Relaxed structures from a DFT study of Ge on Ga's site at the prismatic stacking fault on (11-20) in GaN (P63mc)

They can include metastable forms and reference structures, such as a clean host or a free molecule. Learned potentials proposed many of the starting structures, and made any amorphous part.

A guest at one site (Ga119GeN120, charge +1), relaxed in r2SCAN:
240
Lattice="10.3685 0 0 0 11.0286 0 -2.5921 0 24.0629" pbc="T T T"
Ga 0.001 0.919 0.731
N 3.232 0.92 0.734
Ga 5.185 0.919 0.73
N 8.416 0.92 0.732
N 0.64 4.595 0.732
Ga 2.593 4.596 0.731
N 5.824 4.595 0.731
Ga 7.777 4.596 0.73
Ga 0.001 6.433 0.73
N 3.232 6.434 0.732
Ga 5.185 6.433 0.73
N 8.416 6.434 0.731
N 0.64 10.11 0.732
Ga 2.593 10.111 0.731
N 5.824 10.11 0.731
Ga 7.777 10.111 0.731
N 0.639 1.838 2.326
Ga 2.592 1.84 2.325
N 5.823 1.838 2.325
Ga 7.777 1.84 2.321
Ga 0 3.676 2.321
N 3.231 3.677 2.325
Ga 5.184 3.676 2.321
N 8.415 3.677 2.324
N 0.639 7.353 2.324
Ga 2.592 7.354 2.321
N 5.823 7.353 2.324
Ga 7.776 7.354 2.32
Ga 0 9.19 2.321
N 3.231 9.192 2.326
Ga 5.185 9.191 2.321
N 8.415 9.192 2.325
Ga -0.001 0.918 3.912
N 3.23 0.922 3.925
Ga 5.183 0.919 3.913
N 8.414 0.922 3.918
N 0.638 4.594 3.917
Ga 2.591 4.597 3.912
N 5.822 4.595 3.916
Ga 7.775 4.598 3.911
Ga -0.001 6.432 3.911
N 3.23 6.436 3.917
Ga 5.183 6.433 3.911
N 8.414 6.436 3.916
N 0.638 10.109 3.917
Ga 2.591 10.112 3.912
N 5.822 10.109 3.917
Ga 7.775 10.112 3.911
N 0.638 1.835 5.513
Ga 2.59 1.844 5.511
N 5.819 1.836 5.514
Ga 7.773 1.843 5.503
Ga -0.003 3.675 5.503
N 3.229 3.68 5.512
Ga 5.182 3.675 5.503
N 8.413 3.68 5.509
N 0.637 7.35 5.51
Ga 2.589 7.357 5.502
N 5.821 7.351 5.509
Ga 7.774 7.356 5.502
Ga -0.003 9.187 5.501
N 3.228 9.197 5.514
Ga 5.183 9.188 5.502
N 8.412 9.195 5.511
Ga -0.01 0.908 7.086
N 3.226 0.93 7.127
Ga 5.179 0.908 7.091
N 8.409 0.929 7.105
N 0.635 4.587 7.102
Ga 2.585 4.61 7.088
N 5.819 4.588 7.1
Ga 7.77 4.609 7.088
Ga -0.008 6.421 7.087
N 3.228 6.444 7.101
Ga 5.179 6.423 7.088
N 8.411 6.443 7.1
N 0.633 10.103 7.103
Ga 2.581 10.125 7.086
N 5.818 10.104 7.102
Ga 7.769 10.123 7.087
N 0.644 1.833 8.687
N 5.823 1.834 8.69
Ga 2.578 1.878 8.696
Ga 7.775 1.861 8.693
Ga -0.008 3.664 8.693
N 3.237 3.685 8.687
Ga 5.183 3.666 8.691
N 8.418 3.682 8.682
N 0.644 7.349 8.682
Ga 2.586 7.366 8.688
N 5.828 7.35 8.682
Ga 7.772 7.368 8.691
Ga -0.012 9.166 8.683
N 3.239 9.2 8.685
Ga 5.187 9.17 8.687
N 8.415 9.198 8.685
Ga 0 0.92 10.226
Ga 5.207 0.943 10.25
N 0.651 4.54 10.249
N 5.836 4.541 10.248
Ga 2.592 4.593 10.238
Ga 7.777 4.585 10.241
Ga -0.001 6.448 10.24
Ga 5.187 6.45 10.241
N 8.427 6.493 10.249
Ga 2.581 10.07 10.225
Ga 7.775 10.093 10.243
N 3.226 1.001 10.308
N 8.436 0.977 10.255
N 3.244 6.501 10.25
N 0.649 10.048 10.252
N 5.822 10.059 10.254
Ge 2.593 0.905 12.092
Ga 7.787 0.936 12.098
N 0.719 0.976 12.094
N 5.842 0.977 12.094
N 3.246 4.54 12.086
N 8.426 4.539 12.092
Ga -0.004 4.585 12.093
Ga 5.19 4.585 12.094
Ga 2.589 6.449 12.094
Ga 7.778 6.449 12.096
N 0.649 6.493 12.092
N 5.836 6.492 12.092
Ga -0.006 10.055 12.09
N 3.217 10.12 12.12
Ga 5.208 10.105 12.106
N 8.431 10.055 12.095
N 3.219 1.804 13.596
Ga 5.201 1.859 13.646
Ga 2.579 3.676 13.633
Ga 7.776 3.661 13.646
N 3.236 7.358 13.65
Ga 5.183 7.366 13.647
N 8.435 1.83 13.653
Ga 0.003 1.862 13.663
N 0.643 3.679 13.654
N 5.825 3.678 13.657
N 8.417 7.349 13.66
Ga -0.009 7.362 13.651
N 0.641 9.195 13.66
Ga 2.578 9.166 13.677
N 5.821 9.197 13.658
Ga 7.772 9.17 13.653
N 0.635 0.924 15.24
N 5.813 0.93 15.235
N 3.227 4.576 15.228
N 8.409 4.585 15.239
N 0.636 6.439 15.24
Ga 2.586 6.42 15.247
N 5.816 6.441 15.24
N 3.227 10.102 15.246
N 8.405 10.102 15.242
Ga 2.576 0.893 15.264
Ga 7.771 0.908 15.251
Ga -0.01 4.607 15.252
Ga 5.18 4.606 15.251
Ga 7.768 6.421 15.252
Ga -0.016 10.117 15.256
Ga 5.18 10.12 15.257
Ga -0.006 1.843 16.843
N 3.229 1.837 16.815
Ga 5.185 1.844 16.839
N 8.41 1.834 16.829
N 0.635 3.679 16.83
Ga 2.586 3.676 16.836
N 5.82 3.68 16.831
Ga 7.774 3.675 16.839
N 3.228 7.345 16.827
N 8.412 7.348 16.831
Ga -0.004 7.352 16.84
Ga 5.182 7.353 16.839
N 0.635 9.192 16.831
Ga 2.587 9.181 16.847
N 5.819 9.193 16.832
Ga 7.773 9.185 16.843
N 0.638 0.92 18.423
Ga 2.59 0.917 18.428
N 5.82 0.921 18.422
Ga 7.774 0.917 18.431
N -1.955 4.593 18.425
Ga -0.003 4.597 18.432
N 3.229 4.592 18.42
Ga 5.183 4.597 18.431
N 0.637 6.434 18.425
Ga 2.59 6.43 18.43
N 5.821 6.435 18.425
Ga 7.775 6.431 18.432
N -1.955 10.108 18.425
Ga -0.003 10.11 18.432
N 3.229 10.108 18.424
Ga 5.183 10.11 18.433
N -1.954 1.837 20.016
Ga 0 1.839 20.023
N 3.231 1.837 20.011
Ga 5.184 1.839 20.021
N 0.638 3.676 20.016
Ga 2.591 3.676 20.02
N 5.823 3.677 20.016
Ga 7.776 3.675 20.022
N -1.954 7.352 20.017
Ga -0.001 7.353 20.022
N 3.23 7.352 20.015
Ga 5.184 7.353 20.022
N 0.638 9.191 20.017
Ga 2.591 9.19 20.023
N 5.823 9.191 20.017
Ga 7.776 9.189 20.023
N 0.64 0.92 21.61
Ga 2.593 0.919 21.611
N 5.823 0.92 21.609
Ga 7.777 0.919 21.613
N -1.953 4.595 21.609
Ga 0 4.596 21.613
N 3.231 4.595 21.608
Ga 5.185 4.596 21.612
N 0.639 6.434 21.61
Ga 2.592 6.433 21.612
N 5.823 6.434 21.609
Ga 7.777 6.433 21.613
N -1.953 10.11 21.61
Ga 0 10.11 21.613
N 3.232 10.11 21.609
Ga 5.185 10.11 21.613
N -1.952 1.838 23.202
Ga 0.001 1.839 23.204
N 3.232 1.838 23.201
Ga 5.185 1.839 23.203
N 0.64 3.677 23.202
Ga 2.593 3.676 23.202
N 5.824 3.677 23.202
Ga 7.777 3.676 23.203
N -1.952 7.353 23.202
Ga 0.001 7.353 23.203
N 3.232 7.353 23.201
Ga 5.185 7.353 23.203
N 0.64 9.191 23.203
Ga 2.593 9.191 23.203
N 5.824 9.191 23.202
Ga 7.777 9.19 23.204

A guest at one site (Ga119GeN120, charge +1), relaxed in r2SCAN:
240
Lattice="10.3685 0 0 0 11.0286 0 -2.5921 0 24.0629" pbc="T T T"
Ga 0.001 0.918 0.732
N 3.232 0.919 0.731
Ga 5.185 0.918 0.731
N 8.417 0.919 0.73
N 0.64 4.594 0.731
Ga 2.593 4.595 0.732
N 5.824 4.594 0.729
Ga 7.778 4.595 0.731
Ga 0.001 6.432 0.732
N 3.232 6.433 0.731
Ga 5.185 6.432 0.731
N 8.417 6.433 0.73
N 0.64 10.109 0.731
Ga 2.593 10.109 0.733
N 5.824 10.109 0.73
Ga 7.778 10.11 0.732
N 0.64 1.837 2.323
Ga 2.593 1.838 2.322
N 5.824 1.837 2.323
Ga 7.778 1.838 2.322
Ga 0.001 3.675 2.322
N 3.232 3.676 2.324
Ga 5.186 3.675 2.321
N 8.416 3.676 2.323
N 0.64 7.351 2.324
Ga 2.593 7.352 2.324
N 5.824 7.351 2.323
Ga 7.778 7.352 2.322
Ga 0.001 9.189 2.323
N 3.232 9.19 2.325
Ga 5.186 9.189 2.322
N 8.417 9.19 2.323
Ga 0.001 0.916 3.912
N 3.232 0.919 3.916
Ga 5.185 0.916 3.912
N 8.416 0.919 3.915
N 0.64 4.592 3.916
Ga 2.593 4.595 3.913
N 5.824 4.592 3.916
Ga 7.777 4.596 3.912
Ga 0.001 6.43 3.913
N 3.232 6.433 3.918
Ga 5.185 6.43 3.913
N 8.416 6.434 3.916
N 0.64 10.107 3.917
Ga 2.593 10.109 3.914
N 5.824 10.107 3.916
Ga 7.777 10.11 3.913
N 0.639 1.833 5.509
Ga 2.592 1.838 5.503
N 5.823 1.833 5.509
Ga 7.776 1.84 5.503
Ga 0 3.671 5.503
N 3.231 3.677 5.512
Ga 5.185 3.671 5.504
N 8.415 3.678 5.51
N 0.639 7.348 5.511
N 5.823 7.347 5.51
Ga 2.592 7.354 5.506
Ga 7.777 7.354 5.504
Ga 0 9.186 5.504
N 3.231 9.191 5.512
Ga 5.185 9.186 5.504
N 8.415 9.192 5.51
Ga -0.005 0.904 7.087
N 3.229 0.922 7.101
Ga 5.18 0.904 7.088
N 8.413 0.925 7.1
N 0.637 4.586 7.102
Ga 2.587 4.605 7.089
N 5.82 4.586 7.103
Ga 7.772 4.607 7.089
Ga -0.005 6.421 7.089
N 3.229 6.439 7.107
Ga 5.18 6.42 7.089
N 8.413 6.441 7.102
N 0.638 10.099 7.103
Ga 2.588 10.116 7.093
N 5.821 10.098 7.103
Ga 7.772 10.119 7.09
N 0.645 1.833 8.68
N 5.831 1.832 8.68
Ga 2.588 1.854 8.686
Ga 7.774 1.855 8.688
Ga -0.005 3.654 8.687
N 3.238 3.679 8.689
Ga 5.183 3.654 8.69
N 8.421 3.68 8.684
N 0.648 7.346 8.686
N 5.828 7.345 8.686
Ga 2.592 7.363 8.698
Ga 7.774 7.37 8.69
Ga -0.001 9.172 8.693
N 3.239 9.187 8.693
Ga 5.184 9.172 8.694
N 8.423 9.193 8.685
Ga -0.001 0.933 10.234
Ga 5.19 0.934 10.236
N 3.247 0.982 10.247
N 8.427 0.977 10.249
Ga 2.581 4.58 10.232
Ga 7.781 4.576 10.242
Ga 5.196 6.444 10.24
Ga -0.005 6.451 10.236
Ga 2.596 10.1 10.24
Ga 7.779 10.096 10.241
N 0.652 4.535 10.251
N 5.832 4.53 10.258
N 3.247 6.465 10.266
N 8.424 6.485 10.251
N 0.654 10.055 10.252
N 5.836 10.055 10.253
Ga 2.587 0.941 12.077
Ga 7.781 0.937 12.092
N 0.653 0.986 12.091
N 5.833 0.982 12.095
N 3.229 4.528 12.142
N 8.44 4.536 12.1
Ga 0.003 4.59 12.084
Ga 5.209 4.584 12.099
N 0.647 6.492 12.094
Ga 2.579 6.482 12.09
N 5.834 6.484 12.097
Ga 7.781 6.452 12.096
Ga -0.001 10.096 12.092
N 3.244 10.079 12.105
Ga 5.19 10.1 12.096
N 8.428 10.059 12.095
Ga -0.005 1.839 13.647
Ga 5.201 1.861 13.647
Ge 2.594 3.668 13.642
Ga 7.779 3.659 13.648
Ga -0.013 7.379 13.645
Ga 5.183 7.376 13.645
Ga 2.584 9.186 13.647
Ga 7.771 9.178 13.646
N 8.428 1.84 13.661
N 3.215 1.9 13.658
N 0.71 3.684 13.657
N 5.832 3.683 13.661
N 3.235 7.356 13.654
N 8.415 7.35 13.66
N 0.642 9.2 13.659
N 5.826 9.198 13.66
N 0.632 0.932 15.243
N 5.811 0.932 15.238
N 3.205 4.559 15.186
Ga 5.197 4.607 15.246
N 8.419 4.587 15.238
N 0.632 6.444 15.238
Ga 2.574 6.444 15.237
N 5.811 6.438 15.24
Ga 7.769 6.426 15.249
N 3.226 10.117 15.237
Ga 5.179 10.121 15.249
N 8.407 10.105 15.242
Ga 2.574 0.908 15.268
Ga 7.769 0.909 15.251
Ga -0.007 4.619 15.268
Ga -0.013 10.119 15.25
Ga -0.012 1.839 16.844
N 3.228 1.838 16.831
Ga 5.183 1.841 16.841
N 8.406 1.837 16.832
N 0.634 3.679 16.831
Ga 2.578 3.661 16.85
N 5.813 3.683 16.826
Ga 7.773 3.674 16.84
N 3.227 7.342 16.819
Ga -0.008 7.36 16.841
Ga 5.183 7.357 16.839
N 8.409 7.35 16.83
N 0.635 9.195 16.829
Ga 2.588 9.19 16.835
N 5.816 9.195 16.83
Ga 7.771 9.19 16.839
N 0.635 0.921 18.424
Ga 2.588 0.914 18.436
N 5.819 0.921 18.424
Ga 7.772 0.917 18.434
N -1.959 4.595 18.423
Ga -0.007 4.6 18.436
N 3.228 4.597 18.408
Ga 5.184 4.601 18.432
N 0.634 6.436 18.423
Ga 2.586 6.436 18.429
N 5.819 6.437 18.424
Ga 7.773 6.435 18.432
N -1.957 10.108 18.425
Ga -0.004 10.111 18.432
N 3.228 10.106 18.421
Ga 5.182 10.111 18.432
N -1.955 1.838 20.017
Ga -0.002 1.839 20.024
N 3.229 1.839 20.014
Ga 5.183 1.839 20.023
N 0.638 3.678 20.014
Ga 2.591 3.676 20.019
N 5.82 3.678 20.013
Ga 7.774 3.676 20.023
N -1.955 7.352 20.016
Ga -0.003 7.355 20.024
N 3.229 7.351 20.012
Ga 5.183 7.355 20.024
N 0.637 9.192 20.016
Ga 2.59 9.19 20.023
N 5.821 9.192 20.016
Ga 7.775 9.19 20.024
N 0.639 0.92 21.608
Ga 2.592 0.919 21.614
N 5.823 0.92 21.608
Ga 7.776 0.919 21.614
N -1.954 4.595 21.608
Ga 0 4.596 21.614
N 3.231 4.595 21.603
Ga 5.184 4.596 21.613
N 0.639 6.434 21.608
Ga 2.591 6.433 21.612
N 5.823 6.434 21.608
Ga 7.776 6.433 21.614
N -1.954 10.11 21.609
Ga -0.001 10.11 21.614
N 3.231 10.11 21.607
Ga 5.184 10.11 21.614
N -1.952 1.838 23.201
Ga 0.001 1.838 23.205
N 3.232 1.838 23.2
Ga 5.185 1.838 23.204
N 0.64 3.676 23.2
Ga 2.593 3.676 23.202
N 5.824 3.676 23.2
Ga 7.777 3.676 23.204
N -1.952 7.352 23.201
Ga 0.001 7.353 23.205
N 3.232 7.352 23.2
Ga 5.185 7.353 23.204
N 0.64 9.19 23.201
Ga 2.593 9.19 23.204
N 5.824 9.191 23.201
Ga 7.777 9.19 23.205

A guest at one site (Ga119GeN120, charge +1), relaxed in r2SCAN:
240
Lattice="10.3685 0 0 0 11.0286 0 -2.5921 0 24.0629" pbc="T T T"
Ga 0 0.919 0.733
N 3.231 0.92 0.729
Ga 5.184 0.919 0.731
N 8.415 0.92 0.729
N 0.639 4.595 0.73
Ga 2.592 4.596 0.733
N 5.823 4.595 0.728
Ga 7.776 4.596 0.733
Ga 0 6.433 0.733
N 3.231 6.434 0.73
Ga 5.184 6.433 0.733
N 8.415 6.434 0.73
N 0.639 10.11 0.73
Ga 2.592 10.11 0.733
N 5.823 10.11 0.729
Ga 7.777 10.11 0.733
N 0.64 1.838 2.322
Ga 2.593 1.839 2.324
N 5.824 1.838 2.32
Ga 7.777 1.839 2.323
Ga 0.001 3.676 2.323
N 3.232 3.677 2.322
Ga 5.185 3.676 2.323
N 8.416 3.677 2.322
N 0.64 7.352 2.323
Ga 2.593 7.353 2.324
N 5.824 7.352 2.322
Ga 7.777 7.353 2.323
Ga 0.001 9.19 2.324
N 3.232 9.191 2.323
Ga 5.185 9.19 2.323
N 8.416 9.191 2.322
Ga 0.001 0.918 3.913
N 3.232 0.921 3.915
Ga 5.185 0.918 3.913
N 8.416 0.921 3.914
N 0.639 4.594 3.915
Ga 2.593 4.597 3.914
N 5.824 4.594 3.914
Ga 7.777 4.597 3.913
Ga 0.001 6.432 3.914
N 3.232 6.435 3.916
Ga 5.185 6.432 3.913
N 8.416 6.435 3.915
N 0.639 10.109 3.915
Ga 2.593 10.111 3.914
N 5.824 10.109 3.914
Ga 7.777 10.112 3.913
N 0.639 1.835 5.509
Ga 2.593 1.842 5.506
N 5.823 1.835 5.508
Ga 7.777 1.842 5.504
Ga 0 3.674 5.505
N 3.231 3.68 5.509
Ga 5.185 3.674 5.504
N 8.415 3.68 5.508
N 0.639 7.35 5.509
N 5.823 7.35 5.508
Ga 2.593 7.356 5.506
Ga 7.777 7.356 5.505
Ga 0 9.187 5.505
N 3.231 9.194 5.509
Ga 5.185 9.188 5.504
N 8.415 9.194 5.508
Ga -0.004 0.907 7.089
N 3.23 0.927 7.103
Ga 5.181 0.908 7.089
N 8.414 0.928 7.1
N 0.638 4.588 7.1
Ga 2.589 4.608 7.09
N 5.822 4.588 7.099
Ga 7.773 4.608 7.089
Ga -0.003 6.422 7.09
N 3.23 6.442 7.102
Ga 5.181 6.422 7.09
N 8.414 6.442 7.1
N 0.638 10.102 7.101
Ga 2.588 10.121 7.09
N 5.822 10.102 7.1
Ga 7.773 10.122 7.089
N 0.647 1.834 8.682
N 5.831 1.834 8.682
Ga 2.591 1.86 8.691
Ga 7.776 1.858 8.69
Ga -0.001 3.659 8.69
N 3.24 3.682 8.682
Ga 5.184 3.659 8.69
N 8.424 3.681 8.681
N 0.648 7.348 8.683
N 5.832 7.349 8.683
Ga 2.592 7.369 8.695
Ga 7.776 7.371 8.692
Ga -0.001 9.171 8.69
N 3.24 9.195 8.684
Ga 5.185 9.172 8.691
N 8.424 9.196 8.682
Ga 0.002 0.934 10.235
Ga 5.19 0.937 10.237
N 5.839 4.538 10.249
Ga 2.595 4.578 10.239
Ga 7.782 4.581 10.238
Ga 0.004 6.448 10.239
Ga 5.19 6.447 10.239
Ga 2.596 10.096 10.234
Ga 7.78 10.096 10.237
N 3.247 0.983 10.257
N 8.429 0.978 10.252
N 0.654 4.538 10.251
N 3.247 6.485 10.256
N 8.431 6.49 10.251
N 0.654 10.055 10.25
N 5.837 10.057 10.25
Ga 2.588 0.923 12.087
Ga 7.779 0.935 12.093
N 0.655 0.974 12.096
N 5.831 0.978 12.099
N 3.248 4.521 12.098
N 8.428 4.537 12.096
Ga 0 4.584 12.09
Ga 5.192 4.578 12.09
Ga 2.596 6.446 12.095
Ga 7.778 6.448 12.093
N 0.656 6.489 12.096
N 5.836 6.488 12.096
Ga -0.005 10.091 12.087
N 3.247 10.061 12.096
Ga 5.191 10.094 12.091
N 8.425 10.056 12.095
Ga -0.005 1.869 13.625
Ga 7.773 3.661 13.645
Ga -0.009 7.366 13.643
Ga 5.183 7.368 13.645
Ga 2.577 9.168 13.622
Ga 7.773 9.172 13.643
N 3.216 1.805 13.719
N 8.429 1.831 13.666
Ga 5.2 1.856 13.651
N 0.643 3.683 13.664
Ga 2.579 3.677 13.652
N 5.823 3.677 13.663
N 8.417 7.349 13.661
N 3.236 7.357 13.666
N 0.642 9.197 13.659
N 5.822 9.199 13.665
N 0.697 0.926 15.243
Ge 2.583 0.908 15.249
N 5.822 0.927 15.243
Ga 7.776 0.908 15.247
Ga -0.017 4.612 15.248
N 3.226 4.591 15.243
Ga 5.179 4.61 15.248
N 8.404 4.588 15.244
N 0.63 6.443 15.243
Ga 2.579 6.429 15.247
N 5.815 6.442 15.243
Ga 7.766 6.425 15.247
Ga -0.009 10.099 15.247
Ga 5.197 10.124 15.247
N 8.418 10.107 15.243
N 3.204 10.164 15.244
N 3.205 1.804 16.779
Ga 5.2 1.839 16.834
N 8.419 1.832 16.828
N 0.632 3.679 16.83
Ga 2.576 3.693 16.829
N 5.812 3.674 16.832
Ga 7.772 3.676 16.837
Ga -0.01 7.351 16.838
N 3.225 7.362 16.825
Ga 5.182 7.354 16.836
N 8.407 7.352 16.832
N 0.632 9.196 16.833
N 5.812 9.197 16.828
Ga 7.772 9.188 16.838
Ga -0.005 1.851 16.855
Ga 2.576 9.185 16.857
N 0.633 0.919 18.424
Ga 2.577 0.903 18.444
N 5.813 0.922 18.42
Ga 7.773 0.917 18.432
N -1.96 4.593 18.424
Ga -0.009 4.6 18.435
N 3.226 4.585 18.415
Ga 5.182 4.597 18.432
N 0.635 6.435 18.424
Ga 2.587 6.433 18.427
N 5.816 6.435 18.423
Ga 7.77 6.433 18.431
N -1.963 10.109 18.425
Ga -0.013 10.107 18.436
N 3.227 10.108 18.425
Ga 5.183 10.109 18.433
N -1.959 1.838 20.014
Ga -0.007 1.841 20.028
N 3.228 1.839 20
Ga 5.183 1.841 20.024
N 0.634 3.677 20.015
Ga 2.585 3.678 20.022
N 5.819 3.678 20.016
Ga 7.772 3.677 20.024
N 3.227 7.348 20.012
N -1.957 7.351 20.016
Ga -0.005 7.352 20.024
Ga 5.181 7.352 20.024
N 0.635 9.191 20.015
Ga 2.587 9.185 20.028
N 5.819 9.191 20.015
Ga 7.772 9.188 20.026
N 0.637 0.919 21.607
Ga 2.59 0.918 21.611
N 5.82 0.92 21.606
Ga 7.773 0.918 21.615
N -1.956 4.595 21.608
Ga -0.003 4.597 21.616
N 3.229 4.594 21.605
Ga 5.182 4.597 21.615
N 0.637 6.434 21.608
Ga 2.589 6.432 21.614
N 5.821 6.434 21.608
Ga 7.774 6.433 21.615
N -1.956 10.11 21.608
Ga -0.003 10.11 21.616
N 3.229 10.11 21.606
Ga 5.182 10.11 21.615
N -1.954 1.838 23.2
Ga -0.001 1.839 23.206
N 3.23 1.838 23.195
Ga 5.184 1.839 23.205
N 0.638 3.676 23.2
Ga 2.591 3.676 23.204
N 5.822 3.676 23.2
Ga 7.775 3.676 23.206
N -1.954 7.352 23.201
Ga -0.001 7.353 23.206
N 3.23 7.352 23.199
Ga 5.183 7.353 23.206
N 0.638 9.191 23.2
Ga 2.591 9.19 23.206
N 5.822 9.191 23.2
Ga 7.775 9.19 23.206

A guest at one site (Ga119GeN120, charge +1), relaxed in r2SCAN:
240
Lattice="10.3685 0 0 0 11.0286 0 -2.5921 0 24.0629" pbc="T T T"
Ga -0.001 0.918 0.736
N 3.231 0.919 0.73
Ga 5.183 0.919 0.735
N 8.415 0.92 0.729
N 0.638 4.595 0.729
Ga 2.591 4.596 0.735
N 5.823 4.595 0.724
Ga 7.776 4.596 0.734
Ga -0.001 6.433 0.735
N 3.231 6.433 0.729
Ga 5.183 6.433 0.733
N 8.415 6.434 0.729
N 0.638 10.109 0.73
Ga 2.591 10.11 0.735
N 5.823 10.109 0.728
Ga 7.776 10.11 0.735
N 0.639 1.838 2.322
Ga 2.593 1.839 2.326
N 5.824 1.838 2.321
Ga 7.777 1.839 2.325
Ga 0.001 3.675 2.325
N 3.232 3.677 2.322
Ga 5.185 3.676 2.323
N 8.416 3.677 2.321
N 0.639 7.352 2.322
Ga 2.593 7.353 2.326
N 5.824 7.352 2.321
Ga 7.777 7.353 2.325
Ga 0 9.19 2.325
N 3.232 9.191 2.322
Ga 5.185 9.19 2.324
N 8.416 9.191 2.322
Ga 0.001 0.917 3.916
N 3.232 0.92 3.915
Ga 5.185 0.917 3.915
N 8.416 0.92 3.914
N 0.64 4.594 3.915
Ga 2.593 4.597 3.916
N 5.824 4.594 3.913
Ga 7.777 4.597 3.915
Ga 0.001 6.432 3.916
N 3.232 6.434 3.915
Ga 5.185 6.432 3.915
N 8.416 6.435 3.914
N 0.64 10.108 3.915
Ga 2.593 10.111 3.916
N 5.824 10.108 3.914
Ga 7.777 10.111 3.915
N 0.64 1.835 5.508
Ga 2.593 1.841 5.507
N 5.824 1.835 5.508
Ga 7.778 1.841 5.506
Ga 0.001 3.673 5.507
N 3.232 3.679 5.509
Ga 5.186 3.673 5.506
N 8.416 3.679 5.508
N 0.64 7.349 5.508
N 5.824 7.349 5.508
Ga 2.593 7.355 5.507
Ga 7.778 7.355 5.506
Ga 0.001 9.187 5.506
N 3.232 9.193 5.508
Ga 5.186 9.187 5.506
N 8.416 9.193 5.508
Ga -0.002 0.907 7.092
N 3.231 0.927 7.101
Ga 5.182 0.907 7.091
N 8.416 0.927 7.1
N 0.639 4.587 7.101
Ga 2.59 4.606 7.094
N 5.823 4.587 7.1
Ga 7.774 4.607 7.092
Ga -0.002 6.421 7.091
N 3.232 6.44 7.101
Ga 5.182 6.421 7.091
N 8.416 6.441 7.1
N 0.64 10.101 7.1
Ga 2.59 10.121 7.092
N 5.824 10.101 7.099
Ga 7.774 10.121 7.091
N 0.649 1.833 8.682
N 5.833 1.833 8.682
Ga 2.593 1.856 8.693
Ga 7.778 1.856 8.692
Ga 0.001 3.657 8.693
N 3.241 3.681 8.687
Ga 5.185 3.657 8.693
N 8.426 3.681 8.683
N 0.65 7.347 8.682
N 5.833 7.347 8.681
Ga 2.593 7.37 8.693
Ga 7.778 7.371 8.692
Ga 0.001 9.172 8.692
N 3.242 9.193 8.682
Ga 5.186 9.172 8.692
N 8.426 9.194 8.681
Ga 0.006 0.932 10.238
Ga 5.191 0.932 10.238
N 8.433 0.975 10.249
Ga 2.598 4.583 10.244
Ga 7.782 4.581 10.24
Ga 0.006 6.449 10.239
Ga 5.191 6.449 10.239
N 8.433 6.489 10.25
Ga 2.598 10.092 10.239
N 5.841 10.053 10.25
Ga 7.783 10.094 10.239
N 3.249 0.973 10.25
N 0.657 4.538 10.252
N 5.839 4.539 10.252
N 3.248 6.489 10.254
N 0.657 10.052 10.25
Ga 2.596 0.928 12.088
Ga 7.781 0.932 12.09
N 0.656 0.975 12.095
N 5.839 0.975 12.095
N 8.429 4.541 12.097
Ga 0.001 4.583 12.089
N 3.249 4.55 12.113
Ga 5.193 4.586 12.094
N 0.653 6.49 12.096
Ga 2.593 6.455 12.094
N 5.839 6.492 12.095
Ga 7.781 6.452 12.092
N 3.248 10.05 12.097
Ga 0.004 10.093 12.092
Ga 5.19 10.093 12.092
N 8.431 10.053 12.095
Ga -0.011 1.854 13.637
Ga 5.184 1.855 13.639
Ga 2.579 3.644 13.628
Ga 7.774 3.658 13.642
Ga -0.007 7.376 13.639
Ga 5.184 7.373 13.642
Ga 2.589 9.174 13.646
Ga 7.772 9.174 13.643
N 3.238 1.834 13.661
N 8.416 1.834 13.662
N 0.644 3.68 13.663
N 5.824 3.684 13.668
N 3.237 7.341 13.673
N 8.419 7.348 13.664
N 0.646 9.197 13.664
N 5.827 9.197 13.664
N 0.632 0.93 15.243
Ga 2.574 0.907 15.226
N 5.812 0.932 15.248
Ga 7.769 0.909 15.244
Ga -0.008 4.618 15.227
Ga 5.197 4.606 15.249
N 8.419 4.585 15.249
N 0.632 6.443 15.246
N 5.812 6.437 15.245
Ga 7.769 6.425 15.246
Ga -0.013 10.118 15.244
Ga 5.179 10.121 15.247
N 8.407 10.105 15.245
N 3.205 4.558 15.299
Ga 2.574 6.443 15.252
N 3.225 10.115 15.252
Ga -0.006 1.82 16.835
Ga 5.2 1.846 16.835
N 8.418 1.841 16.834
N 3.204 1.899 16.834
N 0.697 3.68 16.833
Ge 2.586 3.675 16.835
N 5.822 3.68 16.834
Ga 7.779 3.675 16.835
Ga -0.014 7.361 16.835
N 3.226 7.353 16.834
Ga 5.182 7.358 16.835
N 8.404 7.35 16.834
N 0.63 9.195 16.834
Ga 2.582 9.196 16.835
N 5.816 9.194 16.834
Ga 7.769 9.191 16.835
N 0.632 0.923 18.427
Ga 2.576 0.916 18.449
N 5.812 0.925 18.422
Ga 7.772 0.919 18.431
N -1.949 4.592 18.422
Ga -0.006 4.608 18.448
N 3.205 4.564 18.372
Ga 5.2 4.595 18.426
N 0.632 6.436 18.424
N 5.812 6.43 18.425
Ga 7.772 6.435 18.429
Ga 2.576 6.452 18.422
N -1.962 10.111 18.426
Ga -0.01 10.107 18.431
N 3.225 10.121 18.419
Ga 5.181 10.11 18.428
N -1.963 1.838 20.017
Ga -0.013 1.836 20.028
N 3.227 1.838 20.017
Ga 5.183 1.837 20.026
N 0.633 3.675 20.016
Ga 2.577 3.661 20.035
N 5.813 3.679 20.012
Ga 7.773 3.676 20.024
N 3.227 7.344 20.007
N -1.96 7.352 20.015
Ga -0.008 7.357 20.027
Ga 5.183 7.354 20.024
N 0.635 9.191 20.015
Ga 2.587 9.191 20.02
N 5.816 9.191 20.015
Ga 7.77 9.192 20.023
N 0.635 0.919 21.608
Ga 2.587 0.914 21.62
N 5.819 0.919 21.608
Ga 7.772 0.917 21.618
N -1.959 4.595 21.607
Ga -0.007 4.598 21.62
N 3.228 4.597 21.593
Ga 5.183 4.599 21.616
N 0.634 6.434 21.607
Ga 2.585 6.436 21.614
N 5.819 6.435 21.608
Ga 7.772 6.435 21.616
N -1.957 10.109 21.608
Ga -0.004 10.109 21.616
N 3.228 10.106 21.605
Ga 5.181 10.109 21.615
N -1.955 1.838 23.201
Ga -0.003 1.838 23.208
N 3.229 1.838 23.198
Ga 5.183 1.838 23.207
N 0.638 3.677 23.199
Ga 2.59 3.676 23.203
N 5.82 3.677 23.198
Ga 7.774 3.675 23.207
N -1.955 7.352 23.201
Ga -0.003 7.354 23.208
N 3.229 7.351 23.197
Ga 5.183 7.354 23.208
N 0.637 9.191 23.2
Ga 2.59 9.189 23.206
N 5.821 9.191 23.2
Ga 7.774 9.19 23.207
